Relaxed crystal structures

Mn3P (I-4), relaxed in r2SCAN:
{"group": "I-4", "cell": {"a": 9.478, "c": 4.671}, "sites": [["Mn", "8g", 0.0327, 0.1439, 0.2382], ["Mn", "8g", 0.0794, 0.6054, 0.0075], ["Mn", "8g", 0.178, 0.7188, 0.4931], ["P", "8g", 0.0414, 0.2038, 0.7359]]}

Mn3Sb (P63/mmc), relaxed in r2SCAN:
{"group": "P6_3/mmc", "cell": {"a": 5.77, "c": 4.588}, "sites": [["Mn", "6h", 0.8405, 0.681, 0.25], ["Sb", "2c", "1/3", "2/3", 0.25]]}
